Relaxed point defects in Ta3Ti13N16 (Pm-3m)

Each is one defect in a periodic cell, named by the atoms that it adds and removes. Nearby atoms may have rearranged, and its site needn't be the most stable one. Unless it was free, the lattice is the bulk crystal's, which may come from another functional.

One N vacancy (N31Ta6Ti26), relaxed in r2SCAN:
63
Lattice="8.5387 0 0 0 8.5387 0 8.5387 8.5387 8.5387" pbc="T T T"
Ta 2.047 0 0
N 4.269 0 0
Ta 6.492 0 0
Ta 0 2.047 0
N 2.164 2.164 0
Ti 4.269 2.156 0
N 6.374 2.164 0
N 0 4.269 0
Ti 2.156 4.269 0
N 4.269 4.269 0
Ti 6.382 4.269 0
N 2.164 6.374 0
Ti 4.269 6.382 0
N 6.374 6.374 0
Ta 0 6.492 0
Ta 8.539 8.539 2.047
N 4.269 2.14 2.14
N 2.14 4.269 2.14
Ti 4.269 4.269 2.118
N 6.399 4.269 2.14
N 4.269 6.399 2.14
Ti 2.18 2.18 2.18
Ti 6.358 2.18 2.18
N 8.539 2.164 2.164
Ti 8.539 4.269 2.156
Ti 2.18 6.358 2.18
Ti 6.358 6.358 2.18
N 8.539 6.374 2.164
N 2.164 8.539 2.164
Ti 4.269 8.539 2.156
N 6.374 8.539 2.164
N 4.269 4.269 4.269
Ti 6.421 4.269 4.269
N 8.539 4.269 4.269
Ti 10.656 4.269 4.269
Ti 4.269 6.421 4.269
N 6.399 6.399 4.269
Ti 8.539 6.382 4.269
N 10.678 6.399 4.269
N 4.269 8.539 4.269
Ti 6.382 8.539 4.269
N 8.539 8.539 4.269
Ti 10.695 8.539 4.269
Ti 4.269 10.656 4.269
N 6.399 10.678 4.269
Ti 8.539 10.695 4.269
N 10.678 10.678 4.269
Ti 6.358 6.358 6.358
N 8.539 6.374 6.374
Ti 10.719 6.358 6.358
N 12.808 6.399 6.399
N 6.374 8.539 6.374
N 10.703 8.539 6.374
Ti 12.808 8.539 6.382
Ti 6.358 10.719 6.358
N 8.539 10.703 6.374
Ti 10.719 10.719 6.358
N 12.808 10.678 6.399
N 6.399 12.808 6.399
Ti 8.539 12.808 6.382
N 10.678 12.808 6.399
Ti 12.808 12.808 6.421
Ta 8.539 8.539 6.492
